Relaxed surfaces of BeCu4 (I4/m)

Miller indices refer to the conventional cell with roughly a = 6.4 Å, c = 2.6 Å. A slab's termination, or an adsorbate's site, needn't be the most stable one. Unless it was free, the lattice is the bulk crystal's, which may come from another functional.

A (110) slab (2 Be and 8 Cu atoms), relaxed in RPBE:
10
Lattice="2.6981 0 0 1.3491 4.6127 0 0 0 22.1169" pbc="T T F"
Cu 2.698 0.799 7.171
Cu 1.349 2.909 7.779
Be 2.698 4.531 8.798
Cu 2.698 1.701 9.614
Cu 1.349 3.697 10.481
Cu 1.349 0.916 11.635
Cu 2.698 2.911 12.503
Be 2.698 0.082 13.319
Cu 1.349 1.704 14.338
Cu 2.698 3.814 14.945

A (110) slab with Cl added as an adsorbate (6 Be, 1 Cl and 24 Cu atoms), relaxed in RPBE with the first 15 atoms held:
31
Lattice="4.0472 4.6127 0 -4.0472 4.6127 0 0 0 22.1169" pbc="T T F"
Cu 0 0.799 5.921
Cu -1.349 5.412 5.921
Cu 1.349 5.412 5.921
Cu -1.349 2.909 6.529
Cu 1.349 2.909 6.529
Cu 0 7.522 6.529
Be -2.698 4.531 7.548
Be 0 4.531 7.548
Be 2.698 4.531 7.548
Cu 0 1.701 8.364
Cu -1.349 6.314 8.364
Cu 1.349 6.314 8.364
Cu -1.349 3.697 9.231
Cu 1.349 3.697 9.231
Cu 0 8.31 9.231
Cu -2.693 5.547 10.369
Cu 0 5.534 10.421
Cu 2.693 5.547 10.369
Cu 0 2.941 11.229
Cu -1.331 7.549 11.285
Cu 1.331 7.549 11.285
Be 0 0.091 12.066
Be -1.384 4.69 12.112
Be 1.384 4.69 12.112
Cu -1.324 1.729 13.034
Cu 1.324 1.729 13.034
Cu 0 6.282 13.133
Cu 0 3.792 13.696
Cu -2.661 3.864 13.784
Cu 2.661 3.864 13.784
Cl 0 7.696 15.492

A (110) slab with Cl added as an adsorbate (6 Be, 1 Cl and 24 Cu atoms), relaxed in RPBE with the first 15 atoms held:
31
Lattice="4.0472 4.6127 0 -4.0472 4.6127 0 0 0 22.1169" pbc="T T F"
Cu 0 0.799 5.921
Cu -1.349 5.412 5.921
Cu 1.349 5.412 5.921
Cu -1.349 2.909 6.529
Cu 1.349 2.909 6.529
Cu 0 7.522 6.529
Be -2.698 4.531 7.548
Be 0 4.531 7.548
Be 2.698 4.531 7.548
Cu 0 1.701 8.364
Cu -1.349 6.314 8.364
Cu 1.349 6.314 8.364
Cu -1.349 3.697 9.231
Cu 1.349 3.697 9.231
Cu 0 8.31 9.231
Cu -2.698 5.545 10.38
Cu 0.017 5.556 10.371
Cu 2.681 5.556 10.371
Cu 0.023 2.905 11.28
Cu -1.372 7.517 11.28
Cu 1.349 7.605 11.289
Be -0.015 0.107 12.032
Be -1.334 4.72 12.032
Be 1.349 4.712 12.07
Cu -1.382 1.746 13.043
Cu 0.033 6.359 13.043
Cu 1.349 1.728 13.202
Cu 0.006 3.872 13.677
Cu 2.692 3.872 13.677
Cu -2.698 3.83 13.759
Cl -2.698 5.383 15.437

A (110) slab with OH added as an adsorbate (6 Be, 24 Cu, 1 H and 1 O atoms), relaxed in RPBE with the first 15 atoms held:
32
Lattice="4.0472 4.6127 0 -4.0472 4.6127 0 0 0 22.1169" pbc="T T F"
Cu 0 0.799 5.921
Cu -1.349 5.412 5.921
Cu 1.349 5.412 5.921
Cu -1.349 2.909 6.529
Cu 1.349 2.909 6.529
Cu 0 7.522 6.529
Be -2.698 4.531 7.548
Be 0 4.531 7.548
Be 2.698 4.531 7.548
Cu 0 1.701 8.364
Cu -1.349 6.314 8.364
Cu 1.349 6.314 8.364
Cu -1.349 3.697 9.231
Cu 1.349 3.697 9.231
Cu 0 8.31 9.231
Cu -2.69 5.55 10.381
Cu 0 5.519 10.435
Cu 2.69 5.55 10.381
Cu 0 2.946 11.237
Cu -1.331 7.566 11.276
Cu 1.33 7.566 11.276
Be 0 0.106 12.083
Be -1.415 4.666 12.143
Be 1.415 4.667 12.143
Cu -1.34 1.759 13.043
Cu 1.34 1.758 13.043
Cu 0 6.284 13.037
Cu 0 3.82 13.712
Cu -2.698 3.86 13.833
Cu 2.697 3.859 13.833
O 0 8.285 15.29
H 0 7.427 15.745

A (110) slab with OH added as an adsorbate (6 Be, 24 Cu, 1 H and 1 O atoms), relaxed in RPBE with the first 15 atoms held:
32
Lattice="4.0472 4.6127 0 -4.0472 4.6127 0 0 0 22.1169" pbc="T T F"
Cu 0 0.799 5.921
Cu -1.349 5.412 5.921
Cu 1.349 5.412 5.921
Cu -1.349 2.909 6.529
Cu 1.349 2.909 6.529
Cu 0 7.522 6.529
Be -2.698 4.531 7.548
Be 0 4.531 7.548
Be 2.698 4.531 7.548
Cu 0 1.701 8.364
Cu -1.349 6.314 8.364
Cu 1.349 6.314 8.364
Cu -1.349 3.697 9.231
Cu 1.349 3.697 9.231
Cu 0 8.31 9.231
Cu -2.691 5.543 10.368
Cu 0 5.544 10.417
Cu 2.691 5.543 10.368
Cu 0 2.927 11.217
Cu -1.33 7.54 11.295
Cu 1.329 7.54 11.294
Be 0 0.086 12.049
Be -1.353 4.7 12.092
Be 1.353 4.701 12.092
Cu -1.313 1.704 13.031
Cu 1.313 1.703 13.031
Cu 0 6.253 13.197
Cu 0 3.754 13.687
Cu -2.572 3.876 13.766
Cu 2.571 3.879 13.767
O -0.001 7.62 14.86
H 0.003 7.23 15.747
